Relaxed surfaces of O7Se2Nd6 (P-3m1)

Miller indices refer to the conventional cell with roughly a = 4.0 Å, c = 20.1 Å. A slab's termination, or an adsorbate's site, needn't be the most stable one. Unless it was free, the lattice is the bulk crystal's, which may come from another functional.

A (01-13) slab (18 Nd, 21 O and 6 Se atoms), relaxed in RPBE:
45
Lattice="4.0021 0 0 -2.0011 22.8968 0 0 0 23.9" pbc="T T F"
O 0 8.743 8.058
O 2.001 16.726 8.06
O 2.001 0.714 8.217
Se 0 12.3 8.532
Se 2.001 4.353 8.551
Nd 0 1.797 8.741
Nd 2.001 9.792 8.668
Nd 0 17.727 8.754
Nd 2.001 14.618 9.034
Nd 0 6.672 9.067
O 2.001 19.844 9.226
Nd 0 21.614 9.435
O 0 15.635 9.841
O 2.001 7.709 9.874
O 2.001 22.702 10.038
O 0 2.517 11.009
O 2.001 10.382 10.982
O 0 18.238 11.01
Nd 2.001 19.35 11.616
Nd 2.001 3.59 11.684
Nd 0 11.47 11.709
Se 2.001 13.813 11.921
Se 0 5.936 11.979
O 0 21.323 11.95
Nd 2.001 8.279 12.191
Nd 0 16.159 12.216
Nd 0 0.399 12.284
O 2.001 1.511 12.89
O 0 9.367 12.918
O 2.001 17.232 12.891
O 2.001 19.944 13.862
O 0 12.04 14.026
O 2.001 4.114 14.059
Nd 0 21.032 14.465
O 2.001 22.802 14.674
Nd 2.001 13.077 14.833
Nd 0 5.131 14.866
Nd 2.001 2.022 15.146
Nd 0 9.957 15.232
Nd 2.001 17.952 15.159
Se 0 15.396 15.349
Se 2.001 7.449 15.368
O 0 19.034 15.683
O 0 3.023 15.84
O 2.001 11.006 15.842

A (01-13) slab with C added as an adsorbate (1 C, 36 Nd, 42 O and 12 Se atoms, net moment 2 μB), relaxed in RPBE with the first 56 atoms held:
91
Lattice="8.0043 0 0 -2.0011 22.8968 0 0 0 23.9" pbc="T T F"
O 0 8.743 6.808
O 4.002 8.743 6.808
O 2.001 16.726 6.81
O 6.003 16.726 6.81
O 2.001 0.714 6.967
O 6.003 0.714 6.967
Se 2.001 4.353 7.301
Se 6.003 4.353 7.301
Se 0 12.3 7.282
Se 4.002 12.3 7.282
Nd 2.001 9.792 7.418
Nd 6.003 9.792 7.418
Nd 0 1.797 7.491
Nd 4.002 1.797 7.491
Nd 0 17.727 7.504
Nd 4.002 17.727 7.504
Nd 0 6.672 7.817
Nd 4.002 6.672 7.817
Nd 2.001 14.618 7.784
Nd 6.003 14.618 7.784
O 2.001 19.844 7.976
O 6.003 19.844 7.976
Nd 0 21.614 8.185
Nd 4.002 21.614 8.185
O 2.001 7.709 8.624
O 6.003 7.709 8.624
O 0 15.635 8.591
O 4.002 15.635 8.591
O 2.001 22.702 8.788
O 6.003 22.702 8.788
O 2.001 10.382 9.732
O 6.003 10.382 9.732
O 0 2.517 9.759
O 4.002 2.517 9.759
O 0 18.238 9.76
O 4.002 18.238 9.76
Nd 2.001 3.59 10.434
Nd 6.003 3.59 10.434
Nd 2.001 19.35 10.366
Nd 6.003 19.35 10.366
Nd 0 11.47 10.459
Nd 4.002 11.47 10.459
Se 0 5.936 10.729
Se 4.002 5.936 10.729
Se 2.001 13.813 10.671
Se 6.003 13.813 10.671
O 0 21.323 10.7
O 4.002 21.323 10.7
Nd 2.001 8.279 10.941
Nd 6.003 8.279 10.941
Nd 0 0.399 11.034
Nd 4.002 0.399 11.034
Nd 0 16.159 10.966
Nd 4.002 16.159 10.966
O 2.001 17.232 11.641
O 6.003 17.232 11.641
O 2 1.502 11.637
O 6.002 1.496 11.649
O 4.002 9.341 11.649
O 0 9.342 11.664
O 2.019 19.967 12.602
O 5.984 19.967 12.602
O 2.009 4.098 12.803
O 6.01 4.101 12.804
O 0 12 12.751
O 4.004 11.985 12.8
Nd 0.002 21.057 13.196
Nd 4.005 21.096 13.204
O 1.96 22.798 13.427
O 6.003 22.798 13.427
Nd 0.01 5.123 13.611
Nd 4.006 5.124 13.612
Nd 1.964 12.986 13.661
Nd 6.041 12.985 13.661
Nd 2.013 2.016 13.897
Nd 6.015 2.038 13.906
Nd 2.049 18.026 13.911
Nd 5.955 18.025 13.911
Nd 0.001 9.888 13.986
Nd 4.004 9.893 13.965
Se 2.002 7.404 14.121
Se 6.01 7.405 14.117
Se 4.002 15.439 14.071
Se -0.005 15.602 14.235
O 0 19.042 14.396
O 4.003 19.128 14.47
O 0.01 3.016 14.594
O 4.01 3.016 14.594
O 2.004 10.899 14.573
O 6.003 10.899 14.577
C 0.004 13.957 15.198

A (01-13) slab with C added as an adsorbate (1 C, 36 Nd, 42 O and 12 Se atoms), relaxed in RPBE with the first 56 atoms held:
91
Lattice="8.0043 0 0 -2.0011 22.8968 0 0 0 23.9" pbc="T T F"
O 0 8.743 6.808
O 4.002 8.743 6.808
O 2.001 16.726 6.81
O 6.003 16.726 6.81
O 2.001 0.714 6.967
O 6.003 0.714 6.967
Se 2.001 4.353 7.301
Se 6.003 4.353 7.301
Se 0 12.3 7.282
Se 4.002 12.3 7.282
Nd 2.001 9.792 7.418
Nd 6.003 9.792 7.418
Nd 0 1.797 7.491
Nd 4.002 1.797 7.491
Nd 0 17.727 7.504
Nd 4.002 17.727 7.504
Nd 0 6.672 7.817
Nd 4.002 6.672 7.817
Nd 2.001 14.618 7.784
Nd 6.003 14.618 7.784
O 2.001 19.844 7.976
O 6.003 19.844 7.976
Nd 0 21.614 8.185
Nd 4.002 21.614 8.185
O 2.001 7.709 8.624
O 6.003 7.709 8.624
O 0 15.635 8.591
O 4.002 15.635 8.591
O 2.001 22.702 8.788
O 6.003 22.702 8.788
O 2.001 10.382 9.732
O 6.003 10.382 9.732
O 0 2.517 9.759
O 4.002 2.517 9.759
O 0 18.238 9.76
O 4.002 18.238 9.76
Nd 2.001 3.59 10.434
Nd 6.003 3.59 10.434
Nd 2.001 19.35 10.366
Nd 6.003 19.35 10.366
Nd 0 11.47 10.459
Nd 4.002 11.47 10.459
Se 0 5.936 10.729
Se 4.002 5.936 10.729
Se 2.001 13.813 10.671
Se 6.003 13.813 10.671
O 0 21.323 10.7
O 4.002 21.323 10.7
Nd 2.001 8.279 10.941
Nd 6.003 8.279 10.941
Nd 0 0.399 11.034
Nd 4.002 0.399 11.034
Nd 0 16.159 10.966
Nd 4.002 16.159 10.966
O 2.001 17.232 11.641
O 6.003 17.232 11.641
O 2.022 1.503 11.629
O 6.028 1.503 11.63
O -0.003 9.377 11.692
O 3.998 9.374 11.692
O 1.993 19.937 12.618
O 5.992 19.938 12.618
O 1.932 4.068 12.826
O 5.852 4.067 12.828
O -0.008 12.094 12.773
O 3.995 12.065 12.776
Nd -0.059 20.996 13.213
Nd 3.942 20.998 13.214
O -1.678 22.817 13.445
O 2.319 22.821 13.445
Nd 3.894 5.009 13.625
Nd 1.973 13.108 13.579
Nd 6.015 13.109 13.579
Nd -0.099 5.073 13.682
Nd 1.829 1.956 13.913
Nd 5.84 1.963 13.913
Nd 1.984 17.93 13.918
Nd 5.982 17.931 13.918
Se 1.868 7.457 14.008
Se 6.045 7.472 13.998
Nd 3.993 10.061 13.983
Nd -0.01 9.963 14.074
Se -0.009 15.412 14.118
Se 3.993 15.41 14.094
O -0.025 19.005 14.442
O 3.977 19.009 14.446
O -0.123 2.936 14.611
O 3.878 2.963 14.635
O 2 11.051 14.617
O 5.983 11.053 14.618
C -0.059 7.346 15.071

A (01-13) slab with C added as an adsorbate (1 C, 36 Nd, 42 O and 12 Se atoms, net moment 2 μB), relaxed in RPBE with the first 56 atoms held:
91
Lattice="8.0043 0 0 -2.0011 22.8968 0 0 0 23.9" pbc="T T F"
O 0 8.743 6.808
O 4.002 8.743 6.808
O 2.001 16.726 6.81
O 6.003 16.726 6.81
O 2.001 0.714 6.967
O 6.003 0.714 6.967
Se 2.001 4.353 7.301
Se 6.003 4.353 7.301
Se 0 12.3 7.282
Se 4.002 12.3 7.282
Nd 2.001 9.792 7.418
Nd 6.003 9.792 7.418
Nd 0 1.797 7.491
Nd 4.002 1.797 7.491
Nd 0 17.727 7.504
Nd 4.002 17.727 7.504
Nd 0 6.672 7.817
Nd 4.002 6.672 7.817
Nd 2.001 14.618 7.784
Nd 6.003 14.618 7.784
O 2.001 19.844 7.976
O 6.003 19.844 7.976
Nd 0 21.614 8.185
Nd 4.002 21.614 8.185
O 2.001 7.709 8.624
O 6.003 7.709 8.624
O 0 15.635 8.591
O 4.002 15.635 8.591
O 2.001 22.702 8.788
O 6.003 22.702 8.788
O 2.001 10.382 9.732
O 6.003 10.382 9.732
O 0 2.517 9.759
O 4.002 2.517 9.759
O 0 18.238 9.76
O 4.002 18.238 9.76
Nd 2.001 3.59 10.434
Nd 6.003 3.59 10.434
Nd 2.001 19.35 10.366
Nd 6.003 19.35 10.366
Nd 0 11.47 10.459
Nd 4.002 11.47 10.459
Se 0 5.936 10.729
Se 4.002 5.936 10.729
Se 2.001 13.813 10.671
Se 6.003 13.813 10.671
O 0 21.323 10.7
O 4.002 21.323 10.7
Nd 2.001 8.279 10.941
Nd 6.003 8.279 10.941
Nd 0 0.399 11.034
Nd 4.002 0.399 11.034
Nd 0 16.159 10.966
Nd 4.002 16.159 10.966
O 2.001 17.232 11.641
O 6.003 17.232 11.641
O 2.024 1.489 11.714
O 5.977 1.515 11.659
O 0.001 9.366 11.665
O 4.002 9.366 11.665
O 6.009 19.854 12.623
O 1.98 19.981 12.637
O 2.007 4.173 12.796
O 6.022 4.157 12.794
O 0 12.037 12.772
O 4.003 12.037 12.772
Nd 4.086 20.977 13.24
Nd -0.086 20.965 13.272
O 5.886 22.684 13.356
Nd 0.011 5.186 13.611
Nd 4.016 5.194 13.609
Nd 2.002 13.074 13.581
Nd 6.004 13.076 13.583
C 4.118 0.018 13.852
Nd 6.023 2.095 13.93
Nd 5.998 17.863 13.93
Nd 1.999 17.95 13.913
Nd 2.015 2.126 13.987
Nd 0.001 9.966 13.983
Nd 4.004 9.966 13.983
Se 2.005 7.482 14.125
Se 6.012 7.483 14.119
Se 0.005 15.374 14.098
Se 3.995 15.375 14.098
O 4.017 18.97 14.446
O -0.022 18.966 14.451
O 0.015 3.094 14.631
O 4.022 3.134 14.624
O 2.003 11.012 14.596
O 6.004 11.014 14.597
O 1.093 22.765 14.653

A (01-13) slab (36 Nd, 42 O and 12 Se atoms), relaxed in RPBE with the first 56 atoms held:
90
Lattice="8.0043 0 0 -2.0011 22.8968 0 0 0 23.9" pbc="T T F"
O 0 8.743 6.808
O 4.002 8.743 6.808
O 2.001 16.726 6.81
O 6.003 16.726 6.81
O 2.001 0.714 6.967
O 6.003 0.714 6.967
Se 2.001 4.353 7.301
Se 6.003 4.353 7.301
Se 0 12.3 7.282
Se 4.002 12.3 7.282
Nd 2.001 9.792 7.418
Nd 6.003 9.792 7.418
Nd 0 1.797 7.491
Nd 4.002 1.797 7.491
Nd 0 17.727 7.504
Nd 4.002 17.727 7.504
Nd 0 6.672 7.817
Nd 4.002 6.672 7.817
Nd 2.001 14.618 7.784
Nd 6.003 14.618 7.784
O 2.001 19.844 7.976
O 6.003 19.844 7.976
Nd 0 21.614 8.185
Nd 4.002 21.614 8.185
O 2.001 7.709 8.624
O 6.003 7.709 8.624
O 0 15.635 8.591
O 4.002 15.635 8.591
O 2.001 22.702 8.788
O 6.003 22.702 8.788
O 2.001 10.382 9.732
O 6.003 10.382 9.732
O 0 2.517 9.759
O 4.002 2.517 9.759
O 0 18.238 9.76
O 4.002 18.238 9.76
Nd 2.001 3.59 10.434
Nd 6.003 3.59 10.434
Nd 2.001 19.35 10.366
Nd 6.003 19.35 10.366
Nd 0 11.47 10.459
Nd 4.002 11.47 10.459
Se 0 5.936 10.729
Se 4.002 5.936 10.729
Se 2.001 13.813 10.671
Se 6.003 13.813 10.671
O 0 21.323 10.7
O 4.002 21.323 10.7
Nd 2.001 8.279 10.941
Nd 6.003 8.279 10.941
Nd 0 0.399 11.034
Nd 4.002 0.399 11.034
Nd 0 16.159 10.966
Nd 4.002 16.159 10.966
O 2.001 17.232 11.641
O 6.003 17.232 11.641
O 1.975 1.518 11.629
O 5.977 1.517 11.63
O 0.004 9.369 11.666
O 4.006 9.369 11.667
O 2.015 19.944 12.62
O 6.017 19.942 12.62
O 2.104 4.12 12.803
O 6.106 4.12 12.803
O 0.01 12.038 12.777
O 4.012 12.038 12.777
Nd 0.067 21.002 13.218
Nd 4.07 21.001 13.218
O 1.653 22.841 13.447
O 5.659 22.838 13.446
Nd 0.099 5.127 13.614
Nd 4.101 5.128 13.614
Nd 2.011 13.069 13.584
Nd 6.013 13.069 13.584
Nd 2.168 2.019 13.903
Nd 6.17 2.02 13.903
Nd 2.024 17.926 13.917
Nd 6.027 17.925 13.918
Nd 0.013 9.951 13.982
Nd 4.015 9.951 13.982
Se 2.05 7.454 14.116
Se 6.053 7.455 14.114
Se 0.011 15.389 14.1
Se 4.013 15.389 14.1
O 0.029 19 14.443
O 4.032 19 14.444
O 0.12 3.024 14.594
O 4.123 3.025 14.595
O 2.014 11.003 14.594
O 6.017 11.003 14.594
